Relaxed structures from a DFT study of Al(CH2CHCH2)(CH3)2 adsorbed on Al/Co-terminated CoAl(110)

They can include metastable forms and reference structures, such as a clean host or a free molecule. Learned potentials proposed many of the starting structures, and made any amorphous part.

A slab (Al33C5Co32H11), relaxed in rev-vdW-DF2 with the first 32 atoms held:
81
Lattice="9.8332 0 0 -3.2777 9.2708 0 0 0 25" pbc="T T F"
Al 0 0 6
Co 2.458 0 6
Al 4.917 0 6
Co 7.375 0 6
Co -0.819 2.318 6
Al 1.639 2.318 6
Co 4.097 2.318 6
Al 6.555 2.318 6
Al -1.639 4.635 6
Co 0.819 4.635 6
Al 3.278 4.635 6
Co 5.736 4.635 6
Co -2.458 6.953 6
Al 0 6.953 6
Co 2.458 6.953 6
Al 4.917 6.953 6
Co 0.819 1.159 8.007
Al 3.278 1.159 8.007
Co 5.736 1.159 8.007
Al 8.194 1.159 8.007
Al 0 3.477 8.007
Co 2.458 3.477 8.007
Al 4.917 3.477 8.007
Co 7.375 3.477 8.007
Co -0.819 5.794 8.007
Al 1.639 5.794 8.007
Co 4.097 5.794 8.007
Al 6.555 5.794 8.007
Al -1.639 8.112 8.007
Co 0.819 8.112 8.007
Al 3.278 8.112 8.007
Co 5.736 8.112 8.007
Co 7.37 0.005 9.989
Al 9.826 0.008 10.004
Co -0.823 2.327 9.989
Al 1.642 2.318 10.005
Co 4.103 2.31 9.999
Al 6.554 2.314 10.008
Co 0.804 4.646 10.005
Al 3.287 4.627 10.011
Co 5.747 4.631 9.988
Co -2.447 6.941 9.995
Co 2.435 6.962 10.003
Al 4.915 6.953 9.998
Co -0.798 9.258 10.002
Al 1.64 9.267 10.047
Al -1.631 4.645 10.054
Al -0.005 6.948 10.078
Co 0.828 1.165 11.915
Co 5.768 1.182 11.945
Co 2.466 3.459 11.935
Co 4.115 5.801 11.915
Co 5.729 8.105 11.922
Co 7.369 3.462 11.964
Al -1.703 8.139 12.034
Al 3.273 1.153 12.113
Al 0.01 3.463 12.104
Al 1.702 5.761 12.063
Al 6.545 5.788 12.097
Co 0.826 8.104 12.125
Al 3.312 8.11 12.069
Al 8.216 1.168 12.153
Al 4.925 3.489 12.16
Co -0.8 5.826 12.182
C 0.692 7.231 14.042
C -0.543 6.425 14.147
C 0.702 8.662 14.108
Al 7.85 4.142 14.203
H 1.614 6.718 14.357
H -1.39 7.015 14.531
H -0.216 9.149 14.466
H 1.609 9.146 14.483
H -0.363 5.576 14.835
H 0.321 2.971 14.909
H 5.982 5.941 14.875
C -0.694 3.101 15.32
C 6.504 5.083 15.331
H 8.728 2.084 15.452
H 5.722 4.354 15.607
H -0.599 3.551 16.323
H 6.975 5.431 16.266

A slab (Al33C5Co32H11), relaxed in rev-vdW-DF2 with the first 32 atoms held:
81
Lattice="9.8332 0 0 -3.2777 9.2708 0 0 0 25" pbc="T T F"
Al 0 0 6
Co 2.458 0 6
Al 4.917 0 6
Co 7.375 0 6
Co -0.819 2.318 6
Al 1.639 2.318 6
Co 4.097 2.318 6
Al 6.555 2.318 6
Al -1.639 4.635 6
Co 0.819 4.635 6
Al 3.278 4.635 6
Co 5.736 4.635 6
Co -2.458 6.953 6
Al 0 6.953 6
Co 2.458 6.953 6
Al 4.917 6.953 6
Co 0.819 1.159 8.007
Al 3.278 1.159 8.007
Co 5.736 1.159 8.007
Al 8.194 1.159 8.007
Al 0 3.477 8.007
Co 2.458 3.477 8.007
Al 4.917 3.477 8.007
Co 7.375 3.477 8.007
Co -0.819 5.794 8.007
Al 1.639 5.794 8.007
Co 4.097 5.794 8.007
Al 6.555 5.794 8.007
Al -1.639 8.112 8.007
Co 0.819 8.112 8.007
Al 3.278 8.112 8.007
Co 5.736 8.112 8.007
Co 2.458 0.001 10.002
Al 9.824 0.004 9.997
Co -0.822 2.322 9.992
Al 1.625 2.332 10.034
Co 4.093 2.314 10.008
Al 6.562 2.304 10.033
Co 0.824 4.645 10.008
Al 3.286 4.633 10.007
Co 5.736 4.642 10.004
Al 8.193 4.635 9.982
Co 2.471 6.94 10.018
Al 4.923 6.943 10.046
Co -2.459 6.955 9.991
Al -0.003 6.979 10.038
Al 1.629 9.263 10.014
Co 4.078 9.267 10.004
Co 0.754 1.145 11.94
Co 7.417 3.536 11.927
Co -0.863 5.791 11.946
Co 5.741 8.176 11.935
Co 5.628 1.105 12.026
Al 5.005 3.435 12.011
Co 2.5 3.554 12.024
Al 1.587 5.846 12.046
Al 3.163 1.22 12.064
Al 8.151 1.187 12.104
Al 0.009 3.495 12.116
Co 4.025 5.707 12.093
Al 6.532 5.838 12.121
Al -1.653 8.123 12.113
Al 3.321 8.065 12.056
Co 0.843 8.221 12.079
H 2.67 3.735 13.709
C 2.9 4.897 13.692
C 2.028 9.027 13.67
H 5.627 0.875 13.773
C 4.307 5.117 13.999
Al -0.015 6.49 14.009
H 2.847 8.498 14.208
H 4.904 4.224 14.255
H 1.166 8.989 14.357
C 1.822 5.622 14.503
H 4.555 5.946 14.673
H 2.307 6.41 15.106
H 1.4 4.884 15.215
H -1.691 7.716 15.559
C -0.774 7.128 15.714
H -0.061 7.752 16.279
H -1.033 6.269 16.355

A slab (Al33C5Co32H11), relaxed in rev-vdW-DF2 with the first 32 atoms held:
81
Lattice="9.8332 0 0 -3.2777 9.2708 0 0 0 25" pbc="T T F"
Al 0 0 6
Co 2.458 0 6
Al 4.917 0 6
Co 7.375 0 6
Co -0.819 2.318 6
Al 1.639 2.318 6
Co 4.097 2.318 6
Al 6.555 2.318 6
Al -1.639 4.635 6
Co 0.819 4.635 6
Al 3.278 4.635 6
Co 5.736 4.635 6
Co -2.458 6.953 6
Al 0 6.953 6
Co 2.458 6.953 6
Al 4.917 6.953 6
Co 0.819 1.159 8.007
Al 3.278 1.159 8.007
Co 5.736 1.159 8.007
Al 8.194 1.159 8.007
Al 0 3.477 8.007
Co 2.458 3.477 8.007
Al 4.917 3.477 8.007
Co 7.375 3.477 8.007
Co -0.819 5.794 8.007
Al 1.639 5.794 8.007
Co 4.097 5.794 8.007
Al 6.555 5.794 8.007
Al -1.639 8.112 8.007
Co 0.819 8.112 8.007
Al 3.278 8.112 8.007
Co 5.736 8.112 8.007
Co 7.367 0.008 9.996
Al 1.639 2.309 9.995
Co 4.109 2.31 9.973
Al 6.563 2.326 10.034
Co 8.993 2.329 10.004
Co 0.799 4.643 9.992
Al 3.288 4.63 9.989
Co 5.764 4.628 9.998
Co -2.434 6.935 10.008
Co 2.435 6.981 10.003
Al 4.914 6.963 10.004
Co -0.806 9.247 10.004
Al 1.634 9.265 10.043
Al 6.549 9.267 10.003
Al -1.629 4.637 10.071
Al 0 6.953 10.091
Co 0.822 1.135 11.912
Co 5.747 1.164 11.936
Co 2.479 3.454 11.916
Co 4.109 5.788 11.905
Co 5.739 8.118 11.939
Al 3.254 1.177 12.034
Al 0.073 3.418 12.049
Al 1.719 5.738 11.963
Al 6.498 5.817 12.048
Al 8.224 1.156 12.116
Al 4.885 3.484 12.05
Co 7.379 3.489 12.128
Al -1.679 8.11 12.073
Al 3.315 8.097 12.117
Co -0.798 5.744 12.226
Co 0.838 8.142 12.199
C 7.38 4.469 13.98
Al 0.462 6.71 14.027
C 7.4 3.037 14.116
H 3.29 0.565 14.213
C 0.549 8.871 14.241
H 6.431 4.96 14.253
C -1.242 5.296 14.272
H 6.487 2.551 14.473
H 8.308 2.586 14.535
H 1.516 9.058 14.732
H -0.502 4.664 14.791
H -1.547 6.097 14.984
H -0.089 8.392 15.041
H 1.788 5.115 15.544
C 1.458 6.162 15.634
H 2.363 6.781 15.747
H 0.871 6.252 16.563

A slab (Al33C5Co32H11), relaxed in rev-vdW-DF2 with the first 32 atoms held:
81
Lattice="9.8332 0 0 -3.2777 9.2708 0 0 0 25" pbc="T T F"
Al 0 0 6
Co 2.458 0 6
Al 4.917 0 6
Co 7.375 0 6
Co -0.819 2.318 6
Al 1.639 2.318 6
Co 4.097 2.318 6
Al 6.555 2.318 6
Al -1.639 4.635 6
Co 0.819 4.635 6
Al 3.278 4.635 6
Co 5.736 4.635 6
Co -2.458 6.953 6
Al 0 6.953 6
Co 2.458 6.953 6
Al 4.917 6.953 6
Co 0.819 1.159 8.007
Al 3.278 1.159 8.007
Co 5.736 1.159 8.007
Al 8.194 1.159 8.007
Al 0 3.477 8.007
Co 2.458 3.477 8.007
Al 4.917 3.477 8.007
Co 7.375 3.477 8.007
Co -0.819 5.794 8.007
Al 1.639 5.794 8.007
Co 4.097 5.794 8.007
Al 6.555 5.794 8.007
Al -1.639 8.112 8.007
Co 0.819 8.112 8.007
Al 3.278 8.112 8.007
Co 5.736 8.112 8.007
Al 4.92 0.015 10.037
Co 7.354 0.024 10.015
Al 1.636 2.312 10.003
Co 4.114 2.308 10.007
Co 8.988 2.323 9.999
Co 0.797 4.646 9.991
Al 3.269 4.64 9.981
Co 5.752 4.616 9.997
Al 8.188 4.628 10.014
Co -2.438 6.941 9.999
Co 2.441 6.973 9.999
Al 4.921 6.955 9.998
Al -3.273 9.27 9.991
Co -0.8 9.257 10.007
Al 6.552 2.316 10.101
Al -0.002 6.955 10.062
Co 0.791 1.123 11.922
Co 2.46 3.519 11.907
Co 4.05 5.776 11.898
Co 5.761 8.158 11.915
Al 0.075 3.405 12.039
Al 4.882 3.505 12.048
Co -0.895 5.715 12.032
Al 6.453 5.86 12.046
Al 3.37 8.062 12.027
Co 0.833 8.206 12.044
Al 3.182 1.232 12.07
Al 8.207 1.177 12.113
Co 7.442 3.579 12.149
Al 1.619 5.792 12.074
Al -1.641 8.105 12.126
Co 5.678 1.098 12.268
H -0.846 5.561 13.7
C 2.047 8.801 13.669
C -1.466 4.538 13.791
H 0.993 8.293 13.76
H 2.801 8.091 14.079
Al 6.474 2.907 14.198
C 5.382 0.781 14.392
H -0.727 3.937 14.36
H 7.655 4.918 14.554
H 4.419 1.199 14.714
H 5.198 5.124 14.915
H 7.432 0.525 15.039
C 6.565 1.179 15.2
C 5.338 4.108 15.313
H 4.331 3.673 15.432
H 6.346 1.322 16.269
H 5.779 4.186 16.323

A slab (Al33C5Co32H11), relaxed in rev-vdW-DF2 with the first 32 atoms held:
81
Lattice="9.8332 0 0 -3.2777 9.2708 0 0 0 25" pbc="T T F"
Al 0 0 6
Co 2.458 0 6
Al 4.917 0 6
Co 7.375 0 6
Co -0.819 2.318 6
Al 1.639 2.318 6
Co 4.097 2.318 6
Al 6.555 2.318 6
Al -1.639 4.635 6
Co 0.819 4.635 6
Al 3.278 4.635 6
Co 5.736 4.635 6
Co -2.458 6.953 6
Al 0 6.953 6
Co 2.458 6.953 6
Al 4.917 6.953 6
Co 0.819 1.159 8.007
Al 3.278 1.159 8.007
Co 5.736 1.159 8.007
Al 8.194 1.159 8.007
Al 0 3.477 8.007
Co 2.458 3.477 8.007
Al 4.917 3.477 8.007
Co 7.375 3.477 8.007
Co -0.819 5.794 8.007
Al 1.639 5.794 8.007
Co 4.097 5.794 8.007
Al 6.555 5.794 8.007
Al -1.639 8.112 8.007
Co 0.819 8.112 8.007
Al 3.278 8.112 8.007
Co 5.736 8.112 8.007
Co 2.451 0.009 9.988
Co -0.809 2.317 9.989
Co 4.083 2.325 9.995
Al 6.566 2.314 10.004
Al -1.639 4.638 10.005
Co 0.835 4.625 10.006
Co 5.717 4.651 10.002
Co 2.475 6.934 10.002
Al -0.011 6.959 10.011
Al 4.913 6.953 10.046
Co 7.366 6.956 9.999
Al 1.639 9.27 9.998
Co 4.104 9.269 9.989
Al 6.553 9.269 10.009
Al 1.645 2.328 10.055
Al 3.275 4.63 10.077
Co 5.733 1.151 11.922
Co 7.378 3.486 11.915
Co -0.838 5.796 11.936
Co 0.82 8.131 11.915
Co 5.748 8.15 11.945
Co 0.808 1.15 11.965
Al 4.964 3.426 12.034
Al 3.276 1.147 12.096
Al -0.015 3.482 12.104
Al 1.587 5.844 12.063
Co 4.088 5.8 12.124
Al 6.551 5.788 12.113
Al 3.264 8.145 12.069
Al 8.196 1.183 12.153
Co 2.483 3.508 12.182
Al -1.63 8.125 12.159
C 3.314 5.386 14.041
C 2.968 3.953 14.145
C 4.66 5.872 14.105
Al 1.3 1.834 14.203
H 2.523 6.084 14.357
H 3.808 3.353 14.528
H 5.425 5.169 14.462
H 4.815 6.889 14.48
H 2.109 3.839 14.835
H 3.635 0.697 14.861
H -0.566 3.616 14.921
C 2.648 0.879 15.318
C -0.108 2.699 15.327
H 8.901 1.975 15.457
H -1.04 9.156 15.574
H 2.807 1.424 16.264
H 0.288 2.933 16.33

A slab (Al33C5Co32H11), relaxed in rev-vdW-DF2 with the first 32 atoms held:
81
Lattice="9.8332 0 0 -3.2777 9.2708 0 0 0 25" pbc="T T F"
Al 0 0 6
Co 2.458 0 6
Al 4.917 0 6
Co 7.375 0 6
Co -0.819 2.318 6
Al 1.639 2.318 6
Co 4.097 2.318 6
Al 6.555 2.318 6
Al -1.639 4.635 6
Co 0.819 4.635 6
Al 3.278 4.635 6
Co 5.736 4.635 6
Co -2.458 6.953 6
Al 0 6.953 6
Co 2.458 6.953 6
Al 4.917 6.953 6
Co 0.819 1.159 8.007
Al 3.278 1.159 8.007
Co 5.736 1.159 8.007
Al 8.194 1.159 8.007
Al 0 3.477 8.007
Co 2.458 3.477 8.007
Al 4.917 3.477 8.007
Co 7.375 3.477 8.007
Co -0.819 5.794 8.007
Al 1.639 5.794 8.007
Co 4.097 5.794 8.007
Al 6.555 5.794 8.007
Al -1.639 8.112 8.007
Co 0.819 8.112 8.007
Al 3.278 8.112 8.007
Co 5.736 8.112 8.007
Co 7.37 0.005 9.989
Al 9.826 0.009 10.004
Co -0.823 2.327 9.989
Al 1.642 2.318 10.006
Co 4.103 2.31 9.999
Al 6.554 2.315 10.009
Co 0.804 4.646 10.006
Al 3.287 4.627 10.01
Co 5.746 4.632 9.989
Co -2.448 6.941 9.995
Co 2.434 6.962 10.003
Al 4.915 6.953 9.999
Co -0.798 9.258 10.002
Al 1.64 9.267 10.046
Al -1.631 4.644 10.054
Al -0.006 6.948 10.078
Co 0.828 1.164 11.916
Co 5.768 1.182 11.945
Co 2.467 3.46 11.935
Co 4.112 5.8 11.914
Co 5.73 8.108 11.922
Co 7.371 3.466 11.963
Al -1.702 8.14 12.033
Al 3.273 1.153 12.113
Al 0.013 3.463 12.104
Al 1.7 5.762 12.064
Al 6.54 5.792 12.095
Co 0.826 8.103 12.124
Al 3.313 8.11 12.068
Al 8.216 1.17 12.155
Al 4.926 3.488 12.159
Co -0.804 5.821 12.187
C 0.69 7.223 14.036
C 0.712 8.654 14.107
Al 7.882 4.206 14.191
C -0.554 6.429 14.151
H 1.608 6.701 14.352
H -1.393 7.036 14.528
H -0.201 9.145 14.47
H 1.624 9.129 14.48
H 0.31 2.965 14.919
H -0.376 5.6 14.865
H 5.997 5.99 14.854
C -0.703 3.13 15.321
C 6.502 5.119 15.303
H 8.683 2.129 15.455
H 5.71 4.386 15.536
H -0.602 3.582 16.322
H 6.947 5.443 16.259
